Relaxed structures: R-3m KLaO2(10-14) on Pm-3m CsPbF3(100)

4 cells of KLaO2(10-14) on 5 of CsPbF3(100), with [04-4-1] along [012]; the film is strained by +2.5% and +1.2% in the plane and −1.1% along its normal. The learned potential PET-MAD placed the film on the substrate, for up to three pairs of terminations. DFT then relaxed up to 6 Å on each side of the interface, with the rest of the substrate held and the rest of the film rigid, and the same atoms of each slab alone.

The interface (20 Cs, 60 F, 28 K, 28 La, 56 O and 20 Pb atoms), relaxed in r2SCAN+rVV10:
212
Lattice="4.8015 9.603 0 -9.603 4.8015 0 0 0 50.4" pbc="T T F"
Pb -2.411 2.399 7.69
Pb -7.212 7.2 7.69
Pb -2.411 7.2 7.69
Pb 2.391 7.2 7.69
Pb -2.411 12.002 7.69
F -0.001 2.4 8.099
F -7.214 4.804 8.099
F -2.412 4.804 8.099
F 2.389 4.804 8.099
F -4.802 7.201 8.099
F -0.001 7.201 8.099
F -2.412 9.605 8.099
F 2.389 9.605 8.099
F -4.802 12.003 8.099
F -0.001 12.003 8.099
F -2.404 2.399 9.897
F -7.206 7.201 9.897
F -2.404 7.201 9.897
F 2.397 7.201 9.897
F -2.404 12.002 9.897
Cs -4.807 4.801 10.038
Cs -0.005 4.801 10.038
Cs -4.807 9.602 10.038
Cs -0.005 9.602 10.038
Cs 4.796 9.602 10.038
F -4.801 2.401 12.388
Pb -2.401 2.401 12.388
F 0 2.401 12.388
F -7.202 4.801 12.388
F -2.401 4.801 12.388
F 2.401 4.801 12.388
Pb -7.202 7.202 12.388
F -4.801 7.202 12.388
Pb -2.401 7.202 12.388
F 0 7.202 12.388
Pb 2.401 7.202 12.388
F -2.401 9.603 12.388
F 2.401 9.603 12.388
F -4.801 12.004 12.388
Pb -2.401 12.004 12.388
Cs 0 0 14.789
F -2.401 2.401 14.789
Cs -4.801 4.801 14.789
Cs 0 4.801 14.789
F -7.202 7.202 14.789
F -2.401 7.202 14.789
F 2.401 7.202 14.789
Cs -4.801 9.603 14.789
Cs 0 9.603 14.789
F -2.401 12.004 14.789
F -4.801 2.401 17.189
Pb -2.401 2.401 17.189
F 0 2.401 17.189
F -7.202 4.801 17.189
F -2.401 4.801 17.189
F 2.401 4.801 17.189
Pb -7.202 7.202 17.189
F -4.801 7.202 17.189
Pb -2.401 7.202 17.189
F 0 7.202 17.189
Pb 2.401 7.202 17.189
F -2.401 9.603 17.189
F 2.401 9.603 17.189
F -4.801 12.004 17.189
Pb -2.401 12.004 17.189
Cs 0 0 19.59
F -2.401 2.401 19.59
Cs -4.801 4.801 19.59
Cs 0 4.801 19.59
F -7.202 7.202 19.59
F -2.401 7.202 19.59
F 2.401 7.202 19.59
Cs -4.801 9.603 19.59
Cs 0 9.603 19.59
F -2.401 12.004 19.59
F -0.013 2.541 21.636
F 2.492 9.521 21.589
F -7.094 9.551 21.622
F -0.002 11.937 21.601
F -2.493 4.707 21.664
F -4.788 7.25 21.705
F -2.619 9.509 21.825
F -4.824 11.984 21.755
Pb -2.422 2.362 21.864
F -7.162 4.722 21.943
Pb -7.224 7.236 21.927
Pb -2.431 7.161 21.965
Pb 2.455 7.229 22.004
F 0.015 7.383 21.957
Pb -2.383 11.922 22.007
Cs -4.944 9.356 23.863
Cs 0.106 0.486 23.962
Cs -4.793 4.464 24.021
Cs -0.389 4.855 24.082
Cs 0.419 9.66 24.201
F -7.63 7.892 24.254
F -1.612 11.7 24.29
F -2.44 2.531 24.424
F -3.025 6.696 24.382
F 2.896 8.086 24.435
O -0.264 1.186 26.825
K 1.563 3.671 26.861
O -1.351 4.875 26.855
K -1.199 11.174 26.918
La -2.199 2.609 26.955
K -7.146 4.963 27.043
La -3.319 6.317 26.995
La 3.671 8.512 26.962
O -3.875 12.162 27.046
O -4.349 3.982 27.13
K 0.109 7.367 27.085
O -2.523 8.559 27.079
O 1.546 9.894 27.143
O -5.431 7.575 27.217
O 2.887 6.175 27.255
La -4.481 9.878 27.277
O -2.479 2.518 29.332
O 3.451 8.516 29.337
O -3.639 6.132 29.373
La -4.57 3.835 29.536
O -4.833 9.748 29.511
La 1.372 9.838 29.535
K 0.18 1.413 29.558
K -0.966 4.973 29.577
La 2.57 6.207 29.599
La -5.773 7.397 29.594
K -2.14 8.609 29.694
K -3.417 12.311 29.679
O 1.728 3.882 29.773
O -6.69 5.132 29.752
O 0.488 7.503 29.77
O -0.698 11.166 29.769
O -4.814 3.743 32.01
O 2.388 6.144 32.01
O -6.014 7.344 32.01
O 1.188 9.745 32.01
K -2.122 2.647 32.199
La 1.482 3.844 32.198
La -6.921 5.044 32.198
K -3.323 6.248 32.199
La 0.281 7.445 32.198
K 3.879 8.649 32.199
K -4.523 9.849 32.199
La -0.919 11.046 32.198
O 0.571 1.544 32.385
O -0.63 5.145 32.385
O -1.83 8.746 32.385
O -3.031 12.347 32.385
O 1.234 3.759 34.615
O -7.168 4.959 34.615
O 0.034 7.36 34.615
O -1.167 10.961 34.615
La 0.328 1.459 34.804
K -4.477 3.863 34.805
La -0.873 5.06 34.804
K 2.725 6.263 34.805
K -5.677 7.464 34.805
La -2.073 8.661 34.804
K 1.525 9.864 34.805
La -3.274 12.262 34.804
O -1.784 2.759 34.991
O -2.984 6.361 34.991
O 4.218 8.761 34.991
O -4.185 9.962 34.991
O 0.08 1.373 37.221
O -1.12 4.974 37.221
O -2.321 8.576 37.221
O -3.521 12.177 37.221
La -2.027 2.674 37.41
K 1.571 3.878 37.41
K -6.832 5.078 37.41
La -3.227 6.276 37.41
K 0.371 7.479 37.41
La 3.975 8.676 37.41
La -4.428 9.877 37.41
K -0.83 11.08 37.41
O -4.139 3.975 37.596
O 3.064 6.376 37.596
O -5.339 7.576 37.596
O 1.863 9.977 37.596
O -2.245 2.603 39.824
O -3.445 6.204 39.824
O 3.757 8.605 39.824
O -4.645 9.805 39.824
K 0.428 1.496 39.985
La -4.336 3.909 40.042
K -0.773 5.098 39.985
La 2.866 6.309 40.042
La -5.537 7.51 40.042
K -1.973 8.699 39.985
La 1.665 9.91 40.042
K -3.173 12.3 39.985
O 1.931 3.996 40.235
O -6.472 5.197 40.235
O 0.731 7.597 40.235
O -0.47 11.198 40.235
O -4.574 3.823 42.377
O 2.628 6.224 42.377
O -5.774 7.424 42.377
O 1.428 9.825 42.377
La 1.643 3.903 42.544
La -6.76 5.103 42.544
La 0.442 7.504 42.544
La -0.758 11.105 42.544
O -0.308 5.242 42.611
O -8.711 6.442 42.611
O -1.508 8.843 42.611
O -2.709 12.444 42.611
K -1.861 2.731 42.688
K -3.062 6.332 42.688
K 4.14 8.733 42.688
K -4.262 9.933 42.688

The strained slab of R-3m KLaO2(10-14) alone (28 K, 28 La and 56 O atoms), relaxed in r2SCAN+rVV10:
112
Lattice="4.8015 9.603 0 -9.603 4.8015 0 0 0 28.8" pbc="T T F"
K 1.349 3.793 6.537
K -7.051 4.995 6.537
K 0.151 7.398 6.534
K -1.053 10.998 6.538
O -0.195 1.273 6.605
O -1.396 4.873 6.605
O -2.596 8.475 6.605
O -3.796 12.075 6.605
La -2.16 2.62 6.675
La -3.36 6.222 6.675
La 3.843 8.623 6.676
La -4.561 9.823 6.675
O -4.324 3.897 6.815
O 2.879 6.298 6.815
O -5.524 7.498 6.815
O 1.679 9.898 6.815
O -2.44 2.526 8.973
O -3.64 6.128 8.973
O 3.562 8.528 8.974
O -4.841 9.728 8.973
K 0.244 1.424 9.237
La -4.587 3.812 9.168
K -0.955 5.025 9.236
La 2.615 6.212 9.168
La -5.787 7.412 9.168
K -2.155 8.621 9.237
La 1.414 9.813 9.168
K -3.355 12.224 9.237
O 1.736 3.918 9.37
O -6.666 5.118 9.37
O 0.536 7.519 9.37
O -0.664 11.12 9.37
O -4.785 3.742 11.616
O 2.417 6.143 11.616
O -5.985 7.343 11.616
O 1.217 9.744 11.616
K -2.093 2.645 11.805
La 1.511 3.843 11.804
La -6.892 5.043 11.804
K -3.294 6.247 11.805
La 0.31 7.444 11.804
K 3.908 8.647 11.805
K -4.494 9.848 11.805
La -0.89 11.045 11.804
O 0.6 1.542 11.991
O -0.601 5.143 11.991
O -1.801 8.744 11.991
O -3.002 12.346 11.991
O 1.263 3.757 14.222
O -7.139 4.958 14.222
O 0.063 7.358 14.222
O -1.138 10.96 14.222
La 0.357 1.457 14.41
K -4.448 3.861 14.411
La -0.844 5.058 14.41
K 2.754 6.262 14.411
K -5.648 7.462 14.411
La -2.044 8.659 14.41
K 1.554 9.863 14.411
La -3.245 12.261 14.41
O -1.755 2.758 14.597
O -2.955 6.359 14.597
O 4.247 8.76 14.597
O -4.156 9.96 14.597
O 0.109 1.372 16.827
O -1.091 4.973 16.827
O -2.292 8.574 16.827
O -3.492 12.175 16.827
La -1.998 2.673 17.016
K 1.6 3.877 17.017
K -6.803 5.077 17.017
La -3.198 6.274 17.016
K 0.4 7.478 17.017
La 4.004 8.675 17.016
La -4.399 9.875 17.016
K -0.801 11.079 17.017
O -4.11 3.974 17.203
O 3.093 6.375 17.203
O -5.31 7.575 17.203
O 1.892 9.976 17.203
O -2.216 2.602 19.43
O -3.416 6.203 19.43
O 3.786 8.603 19.43
O -4.616 9.804 19.43
K 0.457 1.495 19.591
La -4.308 3.907 19.649
K -0.744 5.096 19.591
La 2.895 6.308 19.649
La -5.508 7.508 19.649
K -1.944 8.697 19.591
La 1.694 9.909 19.649
K -3.144 12.298 19.591
O 1.96 3.995 19.841
O -6.443 5.195 19.841
O 0.76 7.596 19.841
O -0.441 11.197 19.841
O -4.545 3.821 21.983
O 2.657 6.222 21.983
O -5.745 7.423 21.983
O 1.457 9.823 21.983
La 1.672 3.901 22.15
La -6.731 5.102 22.15
O -0.279 5.241 22.217
O -8.682 6.441 22.217
La 0.471 7.502 22.15
O -1.479 8.842 22.217
La -0.729 11.104 22.15
O -2.68 12.443 22.217
K -1.832 2.729 22.294
K -3.033 6.33 22.294
K 4.169 8.731 22.294
K -4.233 9.932 22.294

The interface (20 Cs, 60 F, 28 K, 28 La, 56 O and 20 Pb atoms), relaxed in r2SCAN+rVV10:
212
Lattice="4.8015 9.603 0 -9.603 4.8015 0 0 0 50.4" pbc="T T F"
F -2.426 2.401 7.542
F -7.227 7.202 7.542
F -2.426 7.202 7.542
F 2.376 7.202 7.542
F -2.426 12.004 7.542
Cs -9.581 4.804 7.706
Cs -4.78 4.804 7.706
Cs 0.022 4.804 7.706
Cs -4.78 9.606 7.706
Cs 0.022 9.606 7.706
F 0.057 2.371 9.728
F -7.257 4.824 9.733
F -2.455 4.824 9.733
F 2.346 4.824 9.733
F -4.745 7.172 9.728
F 0.057 7.172 9.728
F -2.455 9.626 9.733
F 2.346 9.626 9.733
F -4.745 11.974 9.728
F 0.057 11.974 9.728
Pb -2.368 2.416 9.841
Pb -7.169 7.218 9.841
Pb -2.368 7.218 9.841
Pb 2.434 7.218 9.841
Pb -2.368 12.019 9.841
Cs 0 0 12.382
F -2.401 2.401 12.382
Cs -4.801 4.801 12.382
Cs 0 4.801 12.382
F -7.202 7.202 12.382
F -2.401 7.202 12.382
F 2.401 7.202 12.382
Cs -4.801 9.603 12.382
Cs 0 9.603 12.382
F -2.401 12.004 12.382
F -4.801 2.401 14.783
Pb -2.401 2.401 14.783
F 0 2.401 14.783
F -7.202 4.801 14.783
F -2.401 4.801 14.783
F 2.401 4.801 14.783
Pb -7.202 7.202 14.783
F -4.801 7.202 14.783
Pb -2.401 7.202 14.783
F 0 7.202 14.783
Pb 2.401 7.202 14.783
F -2.401 9.603 14.783
F 2.401 9.603 14.783
F -4.801 12.004 14.783
Pb -2.401 12.004 14.783
Cs 0 0 17.183
F -2.401 2.401 17.183
Cs -4.801 4.801 17.183
Cs 0 4.801 17.183
F -7.202 7.202 17.183
F -2.401 7.202 17.183
F 2.401 7.202 17.183
Cs -4.801 9.603 17.183
Cs 0 9.603 17.183
F -2.401 12.004 17.183
F -4.801 2.401 19.584
Pb -2.401 2.401 19.584
F 0 2.401 19.584
F -7.202 4.801 19.584
F -2.401 4.801 19.584
F 2.401 4.801 19.584
Pb -7.202 7.202 19.584
F -4.801 7.202 19.584
Pb -2.401 7.202 19.584
F 0 7.202 19.584
Pb 2.401 7.202 19.584
F -2.401 9.603 19.584
F 2.401 9.603 19.584
F -4.801 12.004 19.584
Pb -2.401 12.004 19.584
Cs -0.087 4.938 21.838
Cs 4.702 9.629 21.81
F -2.723 2.36 21.9
Cs -4.687 4.781 21.958
F -2.539 7.007 21.987
Cs -4.571 9.423 22.047
Cs -0.01 9.613 22.03
F -6.736 7.245 22.051
F 2.184 7.528 22.131
F -1.957 11.971 22.094
F 0.15 2.506 23.537
F -7.354 4.914 23.615
F -4.571 11.998 23.573
F 2.37 4.777 23.66
F -2.028 4.754 24.224
Pb -7.235 7.255 24.174
F -2.084 9.854 24.205
Pb -2.401 12.168 24.217
F 0.172 6.798 24.299
Pb 2.39 7.126 24.281
Pb -2.167 2.43 24.371
F -4.787 7.404 24.492
Pb -2.405 7.002 24.587
F 1.931 9.444 24.611
F -4.487 3.281 24.664
K -0.042 5.205 26.57
O -1.811 2.623 26.672
O -2.914 6.354 26.735
K -1.438 9.233 26.837
La -3.937 3.983 27.006
La -4.994 7.689 27.139
La 2.209 9.87 27.147
K -8.666 6.24 27.152
O 4.258 8.691 27.258
O -7.056 8.918 27.344
O -4.109 9.869 27.27
O -5.907 5.315 27.381
O 1.405 7.624 27.351
La -6.02 11.215 27.363
O 0.105 11.33 27.422
K -2.72 12.485 27.438
O -3.974 3.963 29.415
O -5.207 7.53 29.509
O 1.986 9.902 29.509
K -1.343 2.896 29.635
K -2.459 6.428 29.575
O -6.413 11.109 29.62
La 1.004 7.592 29.713
La -7.378 8.8 29.726
La -0.088 11.235 29.748
La -6.08 5.249 29.753
O 0.147 5.297 29.929
O -8.245 6.519 29.916
O -1.018 8.929 29.93
K -3.684 9.929 29.858
K -4.993 13.683 29.881
O -2.194 12.546 29.969
O -6.356 5.144 32.17
O 0.847 7.544 32.17
O -7.556 8.745 32.17
O -0.354 11.145 32.17
K -3.664 4.047 32.36
La -0.06 5.244 32.359
La -8.462 6.445 32.359
K -4.864 7.648 32.36
La -1.26 8.845 32.359
K 2.338 10.049 32.36
K -6.065 11.249 32.36
La -2.461 12.446 32.359
O -0.971 2.944 32.546
O -2.171 6.545 32.546
O -3.372 10.146 32.546
O -4.572 13.747 32.546
O -0.308 5.159 34.776
O -8.71 6.359 34.776
O -1.508 8.76 34.776
O -2.708 12.361 34.776
La -1.214 2.859 34.965
K -6.019 5.263 34.965
La -2.414 6.46 34.965
K 1.184 7.663 34.965
K -7.219 8.864 34.965
La -3.615 10.061 34.965
K -0.017 11.265 34.965
La -4.815 13.662 34.965
O -3.326 4.16 35.151
O -4.526 7.761 35.151
O 2.676 10.161 35.151
O -5.726 11.362 35.151
O -1.462 2.773 37.382
O -2.662 6.375 37.382
O -3.862 9.976 37.382
O -5.063 13.577 37.382
La -3.569 4.075 37.571
K 0.029 5.278 37.571
K -8.373 6.479 37.571
La -4.769 7.676 37.571
K -1.171 8.879 37.571
La 2.433 10.076 37.571
La -5.969 11.277 37.571
K -2.371 12.48 37.571
O -5.68 5.375 37.757
O 1.522 7.776 37.757
O -6.881 8.976 37.757
O 0.322 11.377 37.757
O -3.786 4.003 39.985
O -4.987 7.604 39.985
O 2.216 10.005 39.985
O -6.187 11.205 39.985
K -1.114 2.897 40.146
K -2.314 6.498 40.146
K -3.515 10.099 40.146
K -4.715 13.7 40.146
La -5.878 5.309 40.203
La 1.324 7.709 40.203
La -7.078 8.91 40.203
La 0.124 11.31 40.203
O 0.389 5.396 40.396
O -8.013 6.597 40.396
O -0.811 8.998 40.396
O -2.011 12.599 40.396
O -6.115 5.223 42.538
O 1.087 7.624 42.538
O -7.316 8.824 42.538
O -0.114 11.225 42.538
La 0.101 5.303 42.705
La -8.301 6.503 42.705
La -1.099 8.904 42.705
La -2.3 12.505 42.705
O -0.649 3.041 42.772
K -3.403 4.131 42.849
O -1.85 6.642 42.772
K -4.603 7.732 42.849
K 2.599 10.133 42.849
O -3.05 10.243 42.772
K -5.804 11.333 42.849
O -4.25 13.844 42.772
